Relaxed structures: P63/mmc WB2(0001) on Fd-3m Mg2GeO4(111)

8 cells of WB2(0001) on 2 of Mg2GeO4(111), with [11-20] along [1-10]; the film is strained by −3.3% and −3.3% in the plane and +2.1% along its normal. The learned potential PET-MAD placed the film on the substrate, for up to three pairs of terminations. DFT then relaxed up to 6 Å on each side of the interface, with the rest of the substrate held and the rest of the film rigid, and the same atoms of each slab alone.

The interface (64 B, 16 Ge, 32 Mg, 64 O and 32 W atoms), relaxed in r2SCAN+rVV10:
208
Lattice="-2.9065 5.0342 0 -8.7195 -5.0342 0 0 0 48" pbc="T T F"
O -11.607 0.004 7.443
O -3.005 1.613 7.596
O -8.631 1.728 7.635
Mg -7.3 -4.212 8.416
Mg -1.429 0.82 8.38
Mg -2.899 3.376 8.37
Mg -5.795 -1.788 8.731
Mg -7.354 0.906 8.73
Mg -4.239 0.907 8.758
O -5.809 0.002 9.612
O -10.143 -2.501 9.653
O -7.312 -2.503 9.741
O -8.73 -0.049 9.743
O -2.871 -0.033 9.794
O -7.205 2.551 9.837
O -4.369 2.562 9.792
O -8.698 -5.019 9.902
Ge -8.763 -1.705 10.37
Ge -5.761 3.384 10.452
Mg -2.811 1.734 10.917
Mg -8.814 1.623 10.959
Ge -5.814 0 11.525
Ge -0.003 -0.001 11.613
O -5.819 -1.675 12.104
O -7.266 0.832 12.104
O -4.368 0.833 12.094
O -7.253 -4.188 12.223
O -8.724 -1.681 12.156
O -1.466 0.851 12.2
O -2.902 3.34 12.2
O -5.811 3.356 12.22
Mg -7.266 -2.517 13.357
Mg -4.36 -2.517 13.357
Mg -8.72 0 13.357
Mg -2.907 0 13.357
Mg -4.36 2.517 13.357
Mg -1.453 2.517 13.357
O -8.72 -3.353 14.543
O -5.813 -3.356 14.541
O -10.17 -0.841 14.543
O -7.269 -0.841 14.543
O -4.357 -0.841 14.543
O -1.456 -0.841 14.543
O -5.813 1.681 14.543
O -2.907 1.678 14.541
Ge -5.813 0 15.137
Ge 0 0 15.137
Mg -8.72 -1.678 15.731
Mg -2.907 -1.678 15.731
Ge -5.813 -3.356 16.324
Ge -2.907 1.678 16.324
O -10.17 -2.515 16.918
O -7.269 -2.515 16.918
O -4.357 -2.516 16.918
O -8.72 -0.003 16.918
O -5.813 0 16.921
O -2.907 -0.003 16.918
O 0 0 16.921
O -4.362 2.519 16.918
Mg -8.72 -3.356 18.104
Mg -10.173 -0.839 18.104
Mg -7.266 -0.839 18.104
Mg -4.36 -0.839 18.104
Mg -1.453 -0.839 18.104
Mg -5.813 1.678 18.104
O -7.269 -4.197 19.289
O -8.72 -1.678 19.287
O -5.813 -1.675 19.289
O -2.907 -1.678 19.287
O -7.264 0.837 19.289
O -4.362 0.837 19.289
O -1.451 0.838 19.289
O -2.906 3.359 19.289
Ge -5.813 -3.356 19.884
Ge -2.907 1.678 19.884
Mg -5.813 0 20.477
Mg 0 0 20.477
Ge -8.699 -1.661 21.062
Ge -2.941 -1.697 21.081
O -8.723 -3.329 21.629
O -10.16 -0.85 21.618
O -4.39 4.17 21.623
O -5.783 -3.326 21.657
O -7.257 -0.836 21.706
O -4.372 -0.834 21.71
O -2.931 1.635 21.666
O -5.795 1.67 21.712
Mg -7.231 -4.147 22.726
Mg -2.947 3.29 22.736
Mg -1.492 0.832 22.794
Mg -5.798 -1.655 22.941
Mg -7.265 0.859 22.879
Mg -4.359 0.788 23.01
O -0.004 0.004 23.647
O -7.202 -2.58 24.146
O -8.779 0.02 24.073
O -7.248 2.518 24.083
O -10.125 -2.487 24.157
O -2.823 -0.099 24.158
O -5.892 0.028 24.198
O -4.204 2.462 24.217
Ge -8.55 -1.657 24.928
Ge -5.753 3.229 24.909
Ge -10.944 -0.481 25.158
Mg -2.714 1.503 25.326
Mg -8.648 1.705 25.289
Ge -6.377 0.34 25.966
O -5.227 -2.091 26.799
O -3.608 0.517 26.833
O -0.844 0.504 26.812
O -9.576 0.623 26.832
O -2.349 2.867 26.872
W -8.084 -0.442 27.938
W -6.547 2.176 27.927
W -5.102 -0.396 28.035
W -9.514 -2.881 28.097
W -6.624 -2.852 28.137
W -11 -0.364 28.1
W -2.233 -0.386 28.087
W -3.73 2.119 28.157
B -6.601 0.464 29.5
B -5.145 -2.066 29.608
B -8.062 -2.04 29.616
B -9.51 0.467 29.606
B -3.686 0.46 29.632
B -0.801 0.469 29.626
B -5.161 2.975 29.622
B -2.249 2.981 29.633
B -9.507 -2.88 30.247
B -8.044 -0.365 30.18
B -5.176 -0.368 30.238
B -2.249 -0.39 30.242
B -6.605 2.123 30.181
B -6.608 -2.885 30.256
B -10.967 -0.369 30.27
B -3.713 2.141 30.274
W -5.152 -2.047 31.829
W -9.506 0.456 31.84
W -6.609 0.466 31.797
W -8.06 -2.039 31.877
W -3.704 0.46 31.86
W -0.788 0.465 31.859
W -5.161 2.98 31.878
W -2.245 2.989 31.869
B -8.062 -3.731 33.497
B -9.515 -2.892 33.497
B -6.609 -2.892 33.497
B -9.515 -1.214 33.497
B -6.608 -1.214 33.497
B -3.702 -1.214 33.497
B -10.968 -0.375 33.497
B -8.062 -0.375 33.497
B -5.155 -0.375 33.497
B -2.249 -0.375 33.497
B -8.062 1.303 33.497
B -5.155 1.303 33.497
B -2.248 1.303 33.497
B -6.609 2.142 33.497
B -3.702 2.142 33.497
B -3.702 3.82 33.497
W -8.062 -2.053 35.156
W -5.155 -2.053 35.156
W -9.515 0.464 35.156
W -6.609 0.464 35.156
W -3.702 0.464 35.156
W -0.796 0.464 35.156
W -5.155 2.981 35.156
W -2.249 2.981 35.156
B -9.514 -2.893 36.725
B -6.608 -2.893 36.725
B -10.968 -0.376 36.725
B -8.061 -0.376 36.725
B -5.155 -0.376 36.725
B -2.248 -0.376 36.725
B -6.608 2.142 36.725
B -3.701 2.142 36.725
B -8.062 -2.054 37.363
B -5.156 -2.054 37.363
B -9.515 0.463 37.363
B -6.609 0.463 37.363
B -3.702 0.463 37.363
B -0.796 0.463 37.363
B -5.156 2.98 37.363
B -2.249 2.98 37.363
W -9.519 -2.893 38.974
W -6.612 -2.893 38.974
W -10.972 -0.375 38.974
W -8.065 -0.375 38.974
W -5.159 -0.375 38.974
W -2.252 -0.375 38.974
W -6.612 2.142 38.974
W -3.706 2.142 38.974
B -8.063 -3.732 40.599
B -8.063 -2.053 40.604
B -5.157 -2.053 40.604
B -9.517 -1.215 40.599
B -6.61 -1.215 40.599
B -3.704 -1.215 40.599
B -9.517 0.464 40.604
B -6.61 0.464 40.604
B -3.704 0.464 40.604
B -0.797 0.464 40.604
B -8.063 1.302 40.599
B -5.157 1.302 40.599
B -2.25 1.302 40.599
B -5.157 2.981 40.604
B -2.25 2.981 40.604
B -3.704 3.819 40.599

The strained slab of P63/mmc WB2(0001) alone (64 B and 32 W atoms), relaxed in r2SCAN+rVV10:
96
Lattice="-2.9065 5.0342 0 -8.7195 -5.0342 0 0 0 25.6" pbc="T T F"
W -9.532 -2.9 6.518
W -6.625 -2.9 6.518
W -10.985 -0.383 6.518
W -8.079 -0.383 6.518
W -5.172 -0.383 6.518
W -2.266 -0.383 6.518
W -6.625 2.134 6.518
W -3.719 2.134 6.518
B -8.08 -2.062 8.041
B -5.174 -2.062 8.041
B -9.533 0.455 8.041
B -6.627 0.455 8.041
B -3.72 0.455 8.041
B -0.814 0.455 8.041
B -5.174 2.972 8.041
B -2.267 2.972 8.041
B -9.531 -2.899 8.654
B -6.624 -2.899 8.655
B -10.984 -0.382 8.654
B -8.077 -0.382 8.655
B -5.171 -0.382 8.654
B -2.264 -0.382 8.655
B -6.624 2.135 8.654
B -3.718 2.135 8.655
W -8.078 -2.061 10.28
W -5.172 -2.061 10.28
W -9.531 0.456 10.28
W -6.625 0.456 10.28
W -3.719 0.456 10.28
W -0.812 0.456 10.28
W -5.172 2.974 10.28
W -2.265 2.974 10.28
B -8.082 -3.741 11.938
B -9.535 -2.902 11.937
B -6.629 -2.902 11.937
B -9.535 -1.224 11.938
B -6.628 -1.224 11.938
B -3.722 -1.224 11.938
B -10.988 -0.385 11.937
B -8.082 -0.385 11.937
B -5.175 -0.385 11.937
B -2.269 -0.385 11.937
B -8.082 1.293 11.938
B -5.175 1.293 11.938
B -2.269 1.293 11.938
B -6.629 2.133 11.937
B -3.722 2.132 11.937
B -3.722 3.81 11.938
W -8.082 -2.062 13.597
W -5.176 -2.062 13.597
W -9.535 0.455 13.597
W -6.629 0.455 13.597
W -3.722 0.455 13.597
W -0.816 0.455 13.597
W -5.176 2.972 13.597
W -2.269 2.972 13.597
B -9.535 -2.902 15.165
B -6.628 -2.902 15.165
B -10.988 -0.385 15.165
B -8.081 -0.385 15.165
B -5.175 -0.385 15.165
B -2.268 -0.385 15.165
B -6.628 2.132 15.165
B -3.722 2.132 15.165
B -8.082 -2.064 15.804
B -5.176 -2.064 15.804
B -9.536 0.454 15.804
B -6.629 0.454 15.804
B -3.723 0.453 15.804
B -0.816 0.454 15.804
B -5.176 2.971 15.804
B -2.269 2.971 15.804
W -9.539 -2.902 17.414
W -6.632 -2.902 17.414
W -10.992 -0.385 17.414
W -8.086 -0.385 17.414
W -5.179 -0.385 17.414
W -2.273 -0.385 17.414
W -6.632 2.132 17.414
W -3.726 2.132 17.414
B -8.084 -3.742 19.039
B -8.084 -2.063 19.044
B -5.177 -2.063 19.044
B -9.537 -1.225 19.039
B -6.63 -1.225 19.039
B -3.724 -1.225 19.039
B -9.537 0.454 19.044
B -6.63 0.454 19.044
B -3.724 0.454 19.044
B -0.817 0.454 19.044
B -8.084 1.293 19.039
B -5.177 1.293 19.039
B -2.271 1.293 19.039
B -5.177 2.971 19.044
B -2.271 2.971 19.044
B -3.724 3.81 19.039

The interface (64 B, 16 Ge, 32 Mg, 64 O and 32 W atoms), relaxed in r2SCAN+rVV10:
208
Lattice="-2.9065 5.0342 0 -8.7195 -5.0342 0 0 0 46.08" pbc="T T F"
O -7.088 -2.019 6.614
O -6.611 2.138 6.642
O -1.329 2.262 6.705
O -4.375 4.054 6.865
O -4.339 -0.145 6.996
Mg -5.546 -3.05 7.274
Ge -3.127 -1.464 7.342
Ge -8.52 -2.513 7.401
Mg -2.966 1.706 7.633
O -7.825 -4.208 8.033
Ge -0.516 -0.25 8.206
Ge -5.669 -0.01 8.333
O -7.282 0.723 8.788
O -5.74 -1.727 8.933
O -1.678 0.807 9.005
O -2.949 3.292 8.993
O -8.69 -1.785 9.064
O -2.953 -1.613 9.121
O -4.448 0.969 9.149
Mg -8.617 -0.08 10.095
Mg -7.248 2.45 10.13
Mg -1.476 2.488 10.143
Mg -7.2 -2.467 10.2
Mg -3.016 0.046 10.245
Mg -4.381 2.573 10.229
O -8.687 -3.374 11.33
O -10.169 -0.807 11.299
O -8.721 1.625 11.318
O -4.393 -0.876 11.398
O -7.254 -0.847 11.369
O -1.469 -0.805 11.394
O -5.852 1.676 11.398
O -2.915 1.713 11.393
Ge -5.813 0 11.955
Ge 0 0 11.955
Mg -8.72 -1.678 12.548
Mg -2.907 -1.678 12.548
Ge -5.813 -3.356 13.142
Ge -2.907 1.678 13.142
O -10.17 -2.515 13.736
O -7.269 -2.515 13.736
O -4.357 -2.516 13.736
O -8.72 -0.003 13.736
O -5.813 0 13.738
O -2.907 -0.003 13.736
O 0 0 13.738
O -4.362 2.519 13.736
Mg -8.72 -3.356 14.922
Mg -10.173 -0.839 14.922
Mg -7.266 -0.839 14.922
Mg -4.36 -0.839 14.922
Mg -1.453 -0.839 14.922
Mg -5.813 1.678 14.922
O -7.269 -4.197 16.107
O -8.72 -1.678 16.105
O -5.813 -1.675 16.107
O -2.907 -1.678 16.105
O -7.264 0.837 16.107
O -4.362 0.837 16.107
O -1.451 0.838 16.107
O -2.906 3.359 16.107
Ge -5.813 -3.356 16.701
Ge -2.907 1.678 16.701
Mg -5.813 0 17.295
Mg 0 0 17.295
Ge -8.72 -1.678 17.888
Ge -2.907 -1.678 17.888
O -8.72 -3.359 18.482
O -5.813 -3.356 18.485
O -10.175 -0.837 18.482
O -7.264 -0.837 18.482
O -4.362 -0.838 18.482
O -1.451 -0.837 18.482
O -5.813 1.675 18.482
O -2.907 1.678 18.485
Mg -7.266 -4.195 19.668
Mg -5.813 -1.678 19.668
Mg -7.266 0.839 19.668
Mg -4.36 0.839 19.668
Mg -1.453 0.839 19.668
Mg -2.907 3.356 19.668
O -7.256 -2.525 20.848
O -8.723 0.009 20.844
O -1.465 2.509 20.846
O -4.368 -2.521 20.86
O -5.813 -0.003 20.876
O -2.903 0.006 20.857
O 0 0 20.892
O -4.35 2.512 20.859
Ge -8.72 -1.68 21.399
Ge -5.812 3.355 21.413
Mg -8.732 1.669 22.067
Mg -2.893 1.678 22.068
Ge -5.814 -0.006 22.659
Ge -2.906 5.034 22.678
O -8.722 -1.686 23.163
O -5.812 3.354 23.191
O -5.813 -1.67 23.284
O -10.182 0.83 23.292
O -7.268 0.817 23.255
O -4.359 0.821 23.255
O -1.443 0.835 23.293
O -2.906 3.365 23.289
Mg -10.114 -2.485 24.448
Mg -7.321 -2.489 24.436
Mg -8.719 -0.074 24.427
Mg -2.909 -0.044 24.422
Mg -7.218 2.516 24.385
Mg -4.411 2.522 24.389
O -8.687 1.673 25.547
O -5.813 1.65 25.62
O -2.945 1.685 25.559
W -8.704 -1.676 26.943
W -5.821 -1.693 27.016
W -2.92 -1.66 26.971
W -10.192 0.823 27.005
W -7.24 0.814 26.994
W -4.397 0.819 27
W -1.449 0.827 27.02
W -2.909 3.392 27.012
B -8.724 -3.351 28.517
B -10.171 -0.843 28.519
B -7.263 -0.842 28.521
B -4.364 -0.835 28.52
B -1.462 -0.834 28.521
B -8.714 1.671 28.517
B -5.813 1.684 28.53
B -2.915 1.681 28.525
B -7.275 -4.2 29.144
B -8.723 -1.682 29.13
B -5.814 -1.682 29.142
B -2.914 -1.671 29.139
B -1.454 0.842 29.148
B -2.913 3.359 29.142
B -7.266 0.826 29.154
B -4.369 0.831 29.157
W -8.719 1.676 30.749
W -5.81 1.699 30.744
W -8.718 -3.339 30.764
W -10.162 -0.843 30.761
W -7.277 -0.848 30.771
W -4.347 -0.844 30.782
W -1.472 -0.845 30.778
W -2.913 1.683 30.754
B -7.27 -4.195 32.423
B -7.269 -2.517 32.423
B -4.363 -2.517 32.423
B -8.723 -1.678 32.423
B -5.816 -1.678 32.423
B -2.91 -1.678 32.423
B -8.723 0 32.423
B -5.816 0 32.423
B -2.91 0 32.423
B -0.003 0 32.423
B -7.27 0.839 32.423
B -4.363 0.839 32.423
B -1.457 0.839 32.423
B -4.363 2.517 32.423
B -1.456 2.517 32.423
B -2.91 3.356 32.423
W -8.723 -3.356 34.082
W -5.817 -3.356 34.082
W -10.176 -0.839 34.082
W -7.27 -0.839 34.082
W -4.363 -0.839 34.082
W -1.457 -0.839 34.082
W -5.817 1.679 34.082
W -2.91 1.679 34.082
B -7.269 -4.196 35.651
B -8.722 -1.679 35.651
B -5.816 -1.679 35.651
B -2.909 -1.678 35.651
B -7.269 0.839 35.651
B -4.362 0.839 35.651
B -1.456 0.839 35.651
B -2.909 3.356 35.651
B -8.723 -3.357 36.289
B -5.817 -3.357 36.289
B -10.177 -0.84 36.289
B -7.27 -0.84 36.289
B -4.364 -0.84 36.289
B -1.457 -0.84 36.289
B -5.817 1.677 36.289
B -2.91 1.677 36.289
W -7.273 -4.195 37.899
W -8.726 -1.678 37.899
W -5.82 -1.678 37.899
W -2.913 -1.678 37.899
W -7.273 0.839 37.899
W -4.367 0.839 37.899
W -1.46 0.839 37.899
W -2.913 3.356 37.899
B -8.725 -3.356 39.53
B -5.818 -3.356 39.53
B -7.271 -2.518 39.524
B -4.365 -2.518 39.524
B -10.178 -0.839 39.53
B -7.271 -0.839 39.53
B -4.365 -0.839 39.53
B -1.458 -0.839 39.53
B -8.724 -0.001 39.524
B -5.818 -0.001 39.524
B -2.911 -0.001 39.524
B -0.005 -0.001 39.524
B -5.818 1.678 39.53
B -2.912 1.678 39.53
B -4.365 2.516 39.524
B -1.458 2.516 39.524
